Relaxed structures: I41/a ZrGeO4(001) on R3m InSe(0001)

3 cells of ZrGeO4(001) on 5 of InSe(0001), with [110] along [10-10]; the film is strained by +1.2% and −2.6% in the plane and +0.7% along its normal. The learned potential PET-MAD placed the film on the substrate, for up to three pairs of terminations. DFT then relaxed up to 6 Å on each side of the interface, with the rest of the substrate held and the rest of the film rigid, and the same atoms of each slab alone.

The interface (21 Ge, 30 In, 84 O, 30 Se and 21 Zr atoms), relaxed in r2SCAN+rVV10:
186
Lattice="0 6.9663 0 -10.055 -3.4832 0 0 0 56" pbc="T T F"
Se -10.05 -3.477 6.692
Se -8.039 0.006 6.692
Se -4.017 0.006 6.692
Se -6.028 3.489 6.692
Se -2.006 3.489 6.692
In -10.05 -1.155 7.965
In -6.028 -1.155 7.965
In -8.039 2.328 7.965
In -4.017 2.328 7.965
In -2.006 5.812 7.965
In -6.033 -1.161 10.76
In -8.044 2.322 10.76
In -4.022 2.322 10.76
In 0 2.322 10.76
In -2.011 5.805 10.76
Se -8.044 0 12.031
Se -4.022 0 12.031
Se 0 0 12.031
Se -6.033 3.483 12.031
Se -2.011 3.483 12.031
Se -6.033 -1.161 15.135
Se -8.044 2.322 15.135
Se -4.022 2.322 15.135
Se 0 2.322 15.135
Se -2.011 5.805 15.135
In -8.044 -2.322 16.405
In -6.033 1.161 16.405
In -2.011 1.161 16.405
In -4.022 4.644 16.405
In 0 4.644 16.405
In -8.044 -2.322 19.193
In -6.033 1.161 19.193
In -2.011 1.161 19.193
In -4.022 4.644 19.193
In 0 4.644 19.193
Se -6.033 -1.161 20.463
Se -8.044 2.322 20.463
Se -4.022 2.322 20.463
Se 0 2.322 20.463
Se -2.011 5.805 20.463
Se -8.044 -2.322 23.567
Se -6.033 1.161 23.567
Se -2.011 1.161 23.567
Se -4.022 4.644 23.567
Se 0 4.644 23.567
In -8.042 0.004 24.828
In -4.025 0.001 24.843
In -0.006 0 24.825
In -6.031 3.478 24.836
In -2.007 3.483 24.835
In -8.043 0.006 27.602
In -4.031 -0.002 27.637
In -6.03 3.454 27.627
In -1.996 3.478 27.624
In -0.019 6.958 27.604
Se -8.058 -2.323 28.829
Se -6.049 1.138 28.912
Se -10.031 1.169 28.884
Se -2.024 1.164 28.895
Se -4.01 4.634 28.878
O -7.922 -0.686 31.58
O -4.357 -0.422 31.578
O -4.573 2.754 31.579
O -7.712 3.016 31.58
O -1.01 3.034 31.579
O -1.22 6.242 31.579
Ge -9.494 -0.575 32.366
Ge -2.789 -0.578 32.364
Ge -6.141 2.897 32.367
Zr -6.139 -0.569 32.555
Zr -9.494 2.897 32.557
Zr -2.792 2.9 32.554
O -9.716 -2.107 33.273
O -9.271 0.945 33.291
O -2.557 0.946 33.283
O -6.368 1.379 33.296
O -5.915 4.433 33.267
O -3.022 4.859 33.274
O -7.5 -0.762 34.306
O -4.778 -0.396 34.306
O -4.152 2.721 34.306
O -8.133 3.086 34.306
O -1.43 3.086 34.305
O -0.801 6.204 34.307
Ge -7.818 -2.32 35.084
Zr -7.817 1.162 35.144
Ge -4.467 1.163 35.088
Zr -1.115 1.162 35.141
Zr -4.465 4.646 35.139
Ge -1.112 4.644 35.086
O -9.287 -1.981 35.996
O -9.7 0.824 36
O -2.996 0.824 35.998
O -5.934 1.5 36.002
O -6.347 4.306 35.993
O -2.583 4.984 35.996
O -4.683 -0.911 36.922
O -7.6 -0.246 36.922
O -0.897 -0.246 36.922
O -8.035 2.573 36.922
O -1.332 2.572 36.922
O -4.248 3.237 36.922
Zr -9.493 -0.581 37.788
Zr -2.789 -0.581 37.788
Zr -6.141 2.902 37.788
Ge -6.142 -0.58 37.851
Ge -9.494 2.903 37.851
Ge -2.79 2.903 37.851
O -9.189 -2.525 38.678
O -6.452 -2.12 38.674
O -5.837 0.958 38.678
O -9.803 1.363 38.674
O -3.1 1.363 38.674
O -2.485 4.441 38.678
O -4.162 -0.783 39.575
O -8.127 -0.376 39.577
O -1.424 -0.376 39.577
O -7.513 2.7 39.575
O -0.81 2.7 39.575
O -4.775 3.107 39.577
Ge -7.816 1.161 40.403
Ge -1.113 1.161 40.403
Ge -4.465 4.644 40.403
Zr -7.817 -2.32 40.465
Zr -4.466 1.163 40.465
Zr -1.114 4.646 40.465
O -9.71 -2.654 41.331
O -5.924 -1.99 41.33
O -6.358 0.829 41.331
O -9.276 1.493 41.33
O -2.572 1.493 41.33
O -3.006 4.312 41.331
O -8.035 -0.911 42.236
O -4.248 -0.246 42.236
O -4.683 2.572 42.236
O -7.6 3.237 42.236
O -0.897 3.237 42.236
O -1.332 6.056 42.236
Zr -6.141 -0.581 43.101
Zr -9.493 2.902 43.101
Zr -2.789 2.902 43.101
Ge -9.494 -0.58 43.165
Ge -2.79 -0.58 43.165
Ge -6.142 2.903 43.165
O -9.803 -2.12 43.988
O -9.189 0.958 43.992
O -2.485 0.958 43.992
O -6.452 1.364 43.988
O -5.837 4.441 43.992
O -3.1 4.847 43.988
O -7.513 -0.776 44.903
O -4.774 -0.382 44.903
O -4.162 2.707 44.903
O -8.125 3.101 44.903
O -1.422 3.101 44.903
O -0.81 6.19 44.903
Ge -7.818 -2.321 45.716
Ge -4.466 1.162 45.716
Ge -1.115 4.645 45.716
Zr -7.819 1.162 45.782
Zr -1.116 1.162 45.782
Zr -4.468 4.645 45.782
O -9.296 -1.976 46.605
O -9.693 0.815 46.606
O -2.99 0.815 46.606
O -5.944 1.508 46.605
O -6.342 4.298 46.606
O -2.593 4.991 46.605
O -4.68 -0.853 47.617
O -7.606 -0.308 47.618
O -0.902 -0.308 47.618
O -8.032 2.63 47.617
O -1.328 2.63 47.617
O -4.254 3.175 47.618
Zr -9.494 -0.582 48.355
Zr -2.791 -0.582 48.355
Zr -6.143 2.902 48.355
Ge -6.143 -0.582 48.598
Ge -9.495 2.901 48.598
Ge -2.791 2.901 48.598
O -9.363 -2.439 49.31
O -6.011 1.044 49.31
O -9.628 1.276 49.31
O -2.925 1.276 49.31
O -2.659 4.527 49.31
O -6.277 4.759 49.31

The strained slab of I41/a ZrGeO4(001) alone (21 Ge, 84 O and 21 Zr atoms), relaxed in r2SCAN+rVV10:
126
Lattice="0 6.9663 0 -10.055 -3.4832 0 0 0 32" pbc="T T F"
O -7.922 -0.709 7.132
O -4.364 -0.449 7.132
O -4.57 2.775 7.132
O -7.715 3.034 7.132
O -1.012 3.034 7.132
O -1.219 6.258 7.132
Ge -9.495 -0.579 7.915
Ge -2.791 -0.579 7.915
Ge -6.143 2.905 7.916
Zr -6.143 -0.579 8.114
Zr -9.495 2.904 8.114
Zr -2.791 2.905 8.114
O -9.719 -2.104 8.836
O -9.269 0.946 8.836
O -2.566 0.946 8.836
O -6.368 1.38 8.836
O -5.918 4.43 8.836
O -3.016 4.863 8.836
O -7.503 -0.761 9.866
O -4.782 -0.396 9.866
O -4.151 2.722 9.866
O -8.134 3.087 9.866
O -1.431 3.087 9.866
O -0.799 6.205 9.866
Ge -7.817 -2.32 10.643
Ge -4.466 1.163 10.643
Ge -1.114 4.646 10.643
Zr -7.817 1.163 10.698
Zr -1.114 1.163 10.698
Zr -4.466 4.646 10.698
O -9.287 -1.981 11.556
O -9.699 0.824 11.555
O -2.996 0.824 11.555
O -5.935 1.502 11.556
O -6.347 4.307 11.555
O -2.583 4.985 11.556
O -4.683 -0.91 12.48
O -7.6 -0.246 12.48
O -0.896 -0.246 12.48
O -8.035 2.573 12.48
O -1.331 2.573 12.48
O -4.248 3.237 12.48
Zr -9.492 -0.58 13.345
Zr -2.789 -0.58 13.345
Zr -6.141 2.903 13.345
Ge -6.142 -0.58 13.409
Ge -9.493 2.903 13.409
Ge -2.79 2.903 13.409
O -9.188 -2.524 14.236
O -6.452 -2.119 14.232
O -5.837 0.959 14.236
O -9.803 1.364 14.232
O -3.1 1.364 14.232
O -2.485 4.442 14.236
O -4.161 -0.783 15.133
O -8.127 -0.376 15.134
O -1.423 -0.376 15.134
O -7.513 2.7 15.133
O -0.81 2.7 15.133
O -4.775 3.107 15.134
Zr -7.817 -2.32 16.022
Ge -7.816 1.162 15.961
Zr -4.465 1.163 16.022
Ge -1.113 1.162 15.961
Ge -4.464 4.645 15.961
Zr -1.114 4.646 16.022
O -9.71 -2.654 16.888
O -5.924 -1.989 16.888
O -6.358 0.829 16.888
O -9.275 1.494 16.888
O -2.572 1.494 16.888
O -3.006 4.313 16.888
O -8.035 -0.91 17.793
O -4.248 -0.246 17.794
O -4.683 2.573 17.793
O -7.6 3.237 17.794
O -0.896 3.237 17.794
O -1.331 6.056 17.793
Ge -9.493 -0.58 18.723
Zr -6.141 -0.58 18.659
Ge -2.79 -0.58 18.723
Zr -9.492 2.903 18.659
Ge -6.142 2.903 18.723
Zr -2.789 2.903 18.659
O -9.803 -2.119 19.546
O -9.188 0.959 19.55
O -2.485 0.959 19.55
O -6.452 1.364 19.546
O -5.837 4.442 19.55
O -3.1 4.847 19.546
O -7.513 -0.776 20.461
O -4.773 -0.382 20.461
O -4.161 2.708 20.461
O -8.125 3.101 20.461
O -1.422 3.101 20.461
O -0.81 6.191 20.461
Ge -7.818 -2.321 21.274
Zr -7.819 1.162 21.339
Ge -4.466 1.162 21.274
Zr -1.116 1.162 21.339
Zr -4.467 4.645 21.339
Ge -1.114 4.646 21.274
O -9.296 -1.975 22.163
O -9.693 0.815 22.164
O -2.99 0.815 22.164
O -5.944 1.508 22.163
O -6.341 4.298 22.164
O -2.592 4.991 22.163
O -4.68 -0.852 23.175
O -7.606 -0.308 23.175
O -0.902 -0.308 23.175
O -8.031 2.631 23.175
O -1.328 2.631 23.175
O -4.254 3.175 23.175
Zr -9.494 -0.581 23.913
Zr -2.791 -0.581 23.913
Zr -6.142 2.902 23.913
Ge -6.143 -0.582 24.156
Ge -9.494 2.901 24.156
Ge -2.791 2.901 24.156
O -9.362 -2.439 24.868
O -6.011 1.044 24.868
O -9.628 1.277 24.868
O -2.925 1.277 24.868
O -2.659 4.528 24.868
O -6.276 4.76 24.868
